Relaxed structures: Fm-3m RbI(100) on Fd-3m Si(100)

5 cells of RbI(100) on 9 of Si(100), with [031] along [011]; the film is strained by −0.4% and −0.4% in the plane and +0.3% along its normal. The learned potential PET-MAD placed the film on the substrate, for up to three pairs of terminations. DFT then relaxed up to 6 Å on each side of the interface, with the rest of the substrate held and the rest of the film rigid, and the same atoms of each slab alone.

The interface (18 H, 25 I, 25 Rb and 153 Si atoms), relaxed in r2SCAN+rVV10:
221
Lattice="11.5209 0 0 0 11.5209 0 0 0 53.76" pbc="T T F"
H 1.923 1.66 6.578
H 5.763 1.66 6.578
H 9.603 1.66 6.578
H 1.923 5.5 6.578
H 5.763 5.5 6.578
H 9.603 5.5 6.578
H 1.923 9.34 6.578
H 5.763 9.34 6.578
H 9.603 9.34 6.578
H 1.915 3.691 7.728
H 5.755 3.691 7.728
H 9.595 3.691 7.728
H 1.915 7.531 7.728
H 5.755 7.531 7.728
H 9.595 7.531 7.728
H 1.915 11.371 7.728
H 5.755 11.371 7.728
H 9.595 11.371 7.728
Si 1.92 2.223 7.952
Si 5.76 2.223 7.952
Si 9.6 2.223 7.952
Si 1.92 6.063 7.952
Si 5.76 6.063 7.952
Si 9.6 6.063 7.952
Si 1.92 9.904 7.952
Si 5.76 9.904 7.952
Si 9.6 9.904 7.952
Si 3.839 1.896 9.243
Si 7.679 1.896 9.243
Si 11.52 1.896 9.243
Si 3.839 5.736 9.243
Si 7.679 5.736 9.243
Si 11.52 5.736 9.243
Si 3.839 9.576 9.243
Si 7.679 9.576 9.243
Si 11.52 9.576 9.243
Si 0 3.818 10.599
Si 3.841 3.818 10.599
Si 7.681 3.818 10.599
Si 0 7.658 10.599
Si 3.841 7.658 10.599
Si 7.681 7.658 10.599
Si 0 11.498 10.599
Si 3.841 11.498 10.599
Si 7.681 11.498 10.599
Si 1.92 0.002 11.955
Si 5.76 0.002 11.955
Si 9.6 0.002 11.955
Si 1.92 3.842 11.955
Si 5.76 3.842 11.955
Si 9.6 3.842 11.955
Si 1.92 7.683 11.955
Si 5.76 7.683 11.955
Si 9.6 7.683 11.955
Si 1.92 1.92 13.31
Si 5.76 1.92 13.31
Si 9.601 1.92 13.31
Si 1.92 5.76 13.31
Si 5.76 5.76 13.31
Si 9.601 5.76 13.31
Si 1.92 9.601 13.31
Si 5.76 9.601 13.31
Si 9.601 9.601 13.31
Si 0 1.92 14.668
Si 3.84 1.92 14.668
Si 7.681 1.92 14.668
Si 0 5.76 14.668
Si 3.84 5.76 14.668
Si 7.681 5.76 14.668
Si 0 9.601 14.668
Si 3.84 9.601 14.668
Si 7.681 9.601 14.668
Si 0 0 16.025
Si 3.84 0 16.025
Si 7.681 0 16.025
Si 0 3.84 16.025
Si 3.84 3.84 16.025
Si 7.681 3.84 16.025
Si 0 7.681 16.025
Si 3.84 7.681 16.025
Si 7.681 7.681 16.025
Si 1.92 0 17.383
Si 5.76 0 17.383
Si 9.601 0 17.383
Si 1.92 3.84 17.383
Si 5.76 3.84 17.383
Si 9.601 3.84 17.383
Si 1.92 7.681 17.383
Si 5.76 7.681 17.383
Si 9.601 7.681 17.383
Si 1.92 1.92 18.741
Si 5.76 1.92 18.741
Si 9.601 1.92 18.741
Si 1.92 5.76 18.741
Si 5.76 5.76 18.741
Si 9.601 5.76 18.741
Si 1.92 9.601 18.741
Si 5.76 9.601 18.741
Si 9.601 9.601 18.741
Si 0 1.92 20.099
Si 3.84 1.92 20.099
Si 7.681 1.92 20.099
Si 0 5.76 20.099
Si 3.84 5.76 20.099
Si 7.681 5.76 20.099
Si 0 9.601 20.099
Si 3.84 9.601 20.099
Si 7.681 9.601 20.099
Si 0 0 21.456
Si 3.84 0 21.456
Si 7.681 0 21.456
Si 0 3.84 21.456
Si 3.84 3.84 21.456
Si 7.681 3.84 21.456
Si 0 7.681 21.456
Si 3.84 7.681 21.456
Si 7.681 7.681 21.456
Si 1.92 0 22.814
Si 5.76 0 22.814
Si 9.601 0 22.814
Si 1.92 3.84 22.814
Si 5.76 3.84 22.814
Si 9.601 3.84 22.814
Si 1.92 7.681 22.814
Si 5.76 7.681 22.814
Si 9.601 7.681 22.814
Si 1.92 1.92 24.172
Si 5.76 1.92 24.172
Si 9.601 1.92 24.172
Si 1.92 5.76 24.172
Si 5.76 5.76 24.172
Si 9.601 5.76 24.172
Si 1.92 9.601 24.172
Si 5.76 9.601 24.172
Si 9.601 9.601 24.172
Si -0.001 1.869 25.516
Si 7.698 1.967 25.532
Si 7.686 5.705 25.514
Si 11.511 5.815 25.506
Si 0 9.603 25.472
Si 3.838 1.924 25.57
Si 3.831 5.756 25.578
Si 3.835 9.603 25.559
Si 7.686 9.602 25.555
Si 11.508 3.848 26.77
Si 7.66 7.607 26.842
Si 3.87 0.001 26.946
Si 7.684 0.06 26.874
Si 3.846 7.689 26.942
Si 11.465 7.76 26.892
Si 11.511 11.441 26.909
Si 3.853 3.835 26.976
Si 7.666 3.849 26.977
Si 1.849 3.769 28.248
Si 5.83 0.042 28.286
Si 9.664 3.951 28.256
Si 5.79 7.646 28.27
Si 9.552 7.589 28.259
Si 1.911 7.824 28.302
Si 9.561 11.419 28.315
Si 1.924 11.516 28.3
Si 5.757 3.835 28.404
Si 0.945 5.796 28.94
Si 10.537 1.921 28.959
Si 8.63 9.472 29.365
Si 6.281 9.592 29.499
Si 1.036 9.704 29.454
Si 1.27 1.892 29.575
Si 5.211 1.878 29.643
Si 6.391 5.794 29.591
Si 10.217 5.793 29.646
I 7.082 1.749 31.741
I 4.652 6.115 31.849
I 9.28 8.951 32.057
Rb 1.097 7.361 32.259
Rb 10.691 0.653 32.353
Rb 3.349 2.69 32.406
Rb 8.25 5.198 32.437
I 2.404 10.664 32.583
Rb 5.767 9.761 32.729
I 0.082 4.022 32.869
Rb 4.617 6.293 36.03
I 10.396 0.536 36.097
Rb 6.986 1.726 36.056
I 3.557 2.832 36.119
I 8.076 5.202 36.108
I 1.203 7.46 36.079
Rb 9.312 8.623 36.092
I 5.854 9.756 36.242
Rb 2.34 10.91 36.162
Rb 0.059 3.998 36.286
Rb 10.421 0.553 39.789
I 6.965 1.705 39.789
Rb 3.509 2.857 39.789
I 0.053 4.01 39.789
Rb 8.117 5.162 39.789
I 4.661 6.314 39.789
Rb 1.205 7.466 39.789
I 9.269 8.618 39.789
Rb 5.813 9.77 39.789
I 2.357 10.922 39.789
I 10.417 0.552 43.454
Rb 6.976 1.713 43.461
I 3.505 2.857 43.454
Rb 0.064 4.017 43.461
I 8.113 5.161 43.454
Rb 4.672 6.321 43.461
I 1.2 7.465 43.454
Rb 9.28 8.626 43.461
I 5.809 9.769 43.454
Rb 2.368 10.93 43.461
Rb 10.423 0.553 47.107
I 6.965 1.704 47.131
Rb 3.51 2.858 47.107
I 0.053 4.008 47.131
Rb 8.118 5.162 47.107
I 4.661 6.312 47.131
Rb 1.206 7.466 47.107
I 9.269 8.617 47.131
Rb 5.814 9.77 47.107
I 2.357 10.921 47.131

The strained slab of Fm-3m RbI(100) alone (25 I and 25 Rb atoms), relaxed in r2SCAN+rVV10:
50
Lattice="11.5209 0 0 0 11.5209 0 0 0 28" pbc="T T F"
Rb 10.428 0.575 6.697
I 6.965 1.727 6.654
Rb 3.509 2.881 6.71
I 0.047 4.032 6.661
Rb 8.113 5.182 6.697
I 4.659 6.339 6.662
Rb 1.203 7.493 6.713
I 9.264 8.642 6.655
Rb 5.819 9.79 6.709
I 2.359 10.948 6.661
I 10.399 0.569 10.342
Rb 6.946 1.713 10.331
I 3.493 2.865 10.349
Rb 0.042 4.017 10.336
I 8.104 5.167 10.341
Rb 4.651 6.322 10.336
Rb 9.248 8.629 10.335
I 5.791 9.782 10.348
Rb 2.329 10.929 10.333
I 1.188 7.472 10.352
Rb 10.413 0.563 14.003
I 6.957 1.715 14.003
Rb 3.501 2.867 14.003
I 0.044 4.019 14.003
Rb 8.109 5.172 14.003
I 4.653 6.324 14.003
Rb 1.196 7.476 14.003
I 9.261 8.628 14.003
Rb 5.805 9.78 14.003
I 2.348 10.932 14.003
I 10.409 0.562 17.668
Rb 6.968 1.723 17.675
I 3.496 2.867 17.668
Rb 0.055 4.027 17.675
I 8.104 5.171 17.668
Rb 4.663 6.331 17.675
I 1.192 7.475 17.668
Rb 9.272 8.636 17.675
I 5.8 9.779 17.668
Rb 2.359 10.94 17.675
Rb 10.414 0.564 21.321
I 6.957 1.714 21.346
Rb 3.502 2.868 21.321
I 0.044 4.018 21.346
Rb 8.11 5.172 21.321
I 4.653 6.322 21.346
Rb 1.198 7.476 21.321
I 9.261 8.627 21.346
Rb 5.806 9.78 21.321
I 2.349 10.931 21.346
